Relaxed structures: Fm-3m CsF(100) on I-42m Ag2BaGeS4(001)

5 cells of CsF(100) on 2 of Ag2BaGeS4(001), with [031] along [1-10]; the film is strained by +2.4% and +2.4% in the plane and −0.8% along its normal. The learned potential PET-MAD placed the film on the substrate, for up to three pairs of terminations. DFT then relaxed up to 6 Å on each side of the interface, with the rest of the substrate held and the rest of the film rigid, and the same atoms of each slab alone.

The interface (24 Ag, 12 Ba, 35 Cs, 35 F, 12 Ge and 48 S atoms), relaxed in r2SCAN+rVV10:
166
Lattice="6.8125 6.8125 0 -6.8125 6.8125 0 0 0 57.6" pbc="T T F"
S 1.258 1.415 7.026
S -1.277 5.429 7.013
S 1.258 8.227 7.026
S -1.277 12.242 7.013
Ag -0.01 3.42 7.108
Ag -0.01 10.233 7.108
Ge -0.007 0.008 8.19
Ge -0.007 6.82 8.19
Ba -3.407 3.408 8.452
Ba 3.406 3.408 8.452
S -5.502 5.57 9.507
S 1.311 5.57 9.507
S -1.315 8.065 9.523
S 5.498 8.065 9.523
Ag -0.001 3.415 10.212
Ag 0 10.227 10.212
Ag -3.41 6.813 10.321
Ag 3.403 6.813 10.321
S 2.094 2.119 11.095
S -2.097 4.698 11.096
S 2.094 8.931 11.095
S -2.097 11.51 11.096
Ba 0 0 12.325
Ge -3.406 3.406 12.325
Ge 3.406 3.406 12.325
Ba 0 6.813 12.325
S -2.113 2.113 13.576
S -4.7 4.7 13.576
S 2.113 4.7 13.576
S -2.113 8.925 13.576
Ag 0 3.406 14.326
Ag -3.406 6.813 14.326
Ag 3.406 6.812 14.326
Ag 0 10.219 14.326
S 1.293 1.293 15.075
S -1.293 5.519 15.075
S 5.519 5.519 15.075
S 1.293 8.106 15.075
Ge 0 0 16.326
Ba -3.406 3.406 16.326
Ba 3.406 3.406 16.326
Ge 0 6.813 16.326
S -1.293 1.293 17.577
S -5.519 5.519 17.577
S 1.293 5.519 17.577
S -1.293 8.106 17.577
Ag 0 3.406 18.326
Ag -3.406 6.813 18.326
Ag 3.406 6.812 18.326
Ag 0 10.219 18.326
S 2.113 2.113 19.075
S -2.113 4.7 19.075
S 4.7 4.7 19.075
S 2.113 8.925 19.075
Ba 0 0 20.326
Ge -3.406 3.406 20.326
Ge 3.406 3.406 20.326
Ba 0 6.813 20.326
S -2.113 2.113 21.577
S -4.7 4.7 21.577
S 2.113 4.7 21.577
S -2.113 8.925 21.577
Ag 0 3.406 22.327
Ag -3.406 6.813 22.327
Ag 3.406 6.812 22.327
Ag 0 10.219 22.327
S 1.293 1.293 23.076
S -1.293 5.519 23.076
S 5.519 5.519 23.076
S 1.293 8.106 23.076
Ge 0 0 24.327
Ba -3.406 3.406 24.327
Ba 3.406 3.406 24.327
Ge 0 6.813 24.327
S -5.506 5.523 25.563
S 1.296 5.53 25.581
S -1.308 8.1 25.564
S 5.514 8.094 25.579
Ag 0 3.406 26.334
Ag -0.002 10.218 26.341
Ag 3.406 6.811 26.385
Ag -3.408 6.812 26.47
S 2.117 2.154 27.111
S -2.12 4.657 27.106
S 2.077 8.95 27.146
S -2.081 11.483 27.15
Ba -6.74 6.815 28.24
Ba -0.085 6.808 28.251
Ge 3.392 10.225 28.448
Ge -3.399 10.213 28.454
Ag 3.406 6.813 29.37
S 2.114 4.806 29.585
S 4.689 8.823 29.585
S -4.672 4.775 29.653
S -2.154 8.846 29.658
Ag -3.428 6.82 30.115
F -3.551 6.804 32.455
Cs 1.902 2.807 32.695
Cs -2.214 3.943 32.71
F -0.724 1.227 32.816
F 0.421 5.508 32.8
Cs 0.477 12.126 32.839
Cs 3.254 6.775 32.9
Cs -0.788 8.226 32.894
F 1.893 9.438 32.982
F -2.203 10.923 32.994
Cs -0.825 1.355 35.73
F 1.892 2.691 35.665
F -2.215 4.089 35.67
Cs 0.509 5.412 35.733
Cs -3.572 6.798 35.664
F 0.554 12.263 35.726
F 3.243 6.795 35.761
F -0.877 8.131 35.758
Cs 1.897 9.521 35.819
Cs -2.211 10.884 35.823
F -0.838 1.349 38.698
Cs 1.887 2.711 38.698
Cs -2.201 4.074 38.698
F 0.524 5.436 38.698
F -3.564 6.799 38.698
Cs 3.249 6.799 38.698
Cs -0.839 8.161 38.698
F 1.887 9.524 38.698
F -2.201 10.886 38.698
Cs 0.524 12.249 38.698
Cs -0.838 1.349 41.65
F 1.887 2.711 41.65
F -2.201 4.074 41.65
Cs 0.524 5.436 41.65
Cs -3.564 6.799 41.65
F 3.249 6.799 41.65
F -0.839 8.161 41.65
Cs 1.887 9.524 41.65
Cs -2.201 10.886 41.65
F 0.524 12.249 41.65
F -0.838 1.349 44.602
Cs 1.887 2.711 44.602
Cs -2.201 4.074 44.602
F 0.524 5.436 44.602
F -3.564 6.799 44.602
Cs 3.249 6.799 44.602
Cs -0.839 8.161 44.602
F 1.887 9.524 44.602
F -2.201 10.886 44.602
Cs 0.524 12.249 44.602
Cs -0.83 1.358 47.561
F 1.879 2.714 47.615
F -2.208 4.076 47.615
Cs 0.533 5.445 47.561
Cs -3.555 6.808 47.561
F 3.242 6.801 47.615
F -0.846 8.164 47.615
Cs 1.895 9.533 47.561
Cs -2.192 10.895 47.561
F 0.517 12.251 47.615
F -0.843 1.347 50.441
F 0.52 5.435 50.441
F -3.567 6.797 50.441
F 1.883 9.522 50.441
F -2.205 10.885 50.441
Cs 1.885 2.712 50.535
Cs -2.203 4.074 50.535
Cs 3.247 6.8 50.535
Cs -0.84 8.162 50.535
Cs 0.522 12.25 50.535

The strained slab of Fm-3m CsF(100) alone (35 Cs and 35 F atoms), relaxed in r2SCAN+rVV10:
70
Lattice="6.8125 6.8125 0 -6.8125 6.8125 0 0 0 32" pbc="T T F"
Cs 1.882 2.742 7.103
Cs -2.215 4.096 7.104
Cs 3.254 6.822 7.11
Cs -0.834 8.174 7.101
Cs 0.516 12.277 7.105
F -0.848 1.378 7.198
F 0.519 5.453 7.2
F -3.568 6.819 7.2
F 1.879 9.552 7.196
F -2.202 10.907 7.197
F 1.874 2.739 10.022
F -2.217 4.095 10.03
F 3.245 6.822 10.022
F -0.852 8.188 10.024
F 0.513 12.269 10.027
Cs -0.838 1.37 10.093
Cs 0.513 5.456 10.092
Cs -3.566 6.822 10.086
Cs 1.875 9.545 10.088
Cs -2.213 10.904 10.09
F -0.838 1.357 13.062
Cs 1.887 2.72 13.062
Cs -2.201 4.082 13.062
F 0.524 5.445 13.062
F -3.563 6.807 13.062
Cs 3.249 6.807 13.062
Cs -0.838 8.17 13.062
F 1.887 9.532 13.062
F -2.201 10.895 13.062
Cs 0.524 12.257 13.062
Cs -0.838 1.357 16.014
F 1.887 2.72 16.014
F -2.201 4.082 16.014
Cs 0.524 5.445 16.014
Cs -3.563 6.807 16.014
F 3.249 6.807 16.014
F -0.838 8.17 16.014
Cs 1.887 9.532 16.014
Cs -2.201 10.895 16.014
F 0.524 12.257 16.014
F -0.838 1.357 18.966
Cs 1.887 2.72 18.966
Cs -2.201 4.082 18.966
F 0.524 5.445 18.966
F -3.563 6.807 18.966
Cs 3.249 6.807 18.966
Cs -0.838 8.17 18.966
F 1.887 9.532 18.966
F -2.201 10.895 18.966
Cs 0.524 12.257 18.966
Cs -0.829 1.366 21.926
Cs 0.533 5.454 21.926
Cs -3.554 6.816 21.926
Cs 1.896 9.541 21.926
Cs -2.192 10.904 21.926
F 1.88 2.722 21.98
F -2.208 4.085 21.98
F 3.242 6.81 21.98
F -0.845 8.172 21.98
F 0.517 12.26 21.98
F -0.842 1.356 24.805
F 0.52 5.443 24.805
F -3.567 6.806 24.805
F 1.883 9.531 24.805
F -2.205 10.893 24.805
Cs 1.885 2.72 24.899
Cs -2.202 4.083 24.899
Cs 3.248 6.808 24.899
Cs -0.84 8.171 24.899
Cs 0.523 12.258 24.899
